Relaxed structures: In4SiS4

In In4SiS4, one In atom in 16 (site 3 of 4) was replaced by Mg, Zn or Sn. All runs used one cell of 36 atoms, in which the atoms and the lattice relaxed.

Mg substituting for In (site 3 of 4) in In4SiS4 (Cc), 1 in 16, relaxed in PBEsol:
36
Lattice="3.8548 -5.3188 6.2176 3.8542 5.3376 6.2338 -9.6751 -5.3187 5.5519" pbc="T T T"
In -1.189 -0.546 3.147
S -3.025 -2.609 4.247
S -6.473 -3.337 4.42
In 1.212 -1.114 5.426
Si -4.765 -2.693 5.517
Si 2.002 2.682 5.799
In -1.644 -4.125 5.966
S -4.363 -4.197 6.986
S 2.291 1.066 7.179
S -1.069 -1.904 7.387
S 2.377 -2.669 7.5
In -7.143 -4.379 8.313
In -0.397 1.022 8.509
Si 0.544 -2.596 8.618
In -3.771 -0.586 8.932
In -3.132 -6.514 9.209
S 0.022 -4.481 9.432
Mg 3.267 -1.281 9.369
In -2.626 -3.58 9.575
S -5.787 -6.537 9.909
In 4.393 1.472 9.905
S -5.907 -2.598 10.143
S 0.875 -1.106 10.133
S 4.051 -3.054 10.943
In -1.741 -0.948 11.6
In -4.692 -4.352 11.919
In -5.378 -10.098 11.98
In 1.217 -4.603 12.089
S -1.246 -6.082 12.561
S 5.549 -0.752 12.936
In 2.957 -1.484 13.271
S -0.505 -2.667 13.453
S -4.069 -2.182 13.566
In -3.607 -6.611 13.732
Si -2.277 -2.677 14.646
S -2.616 -4.576 15.548
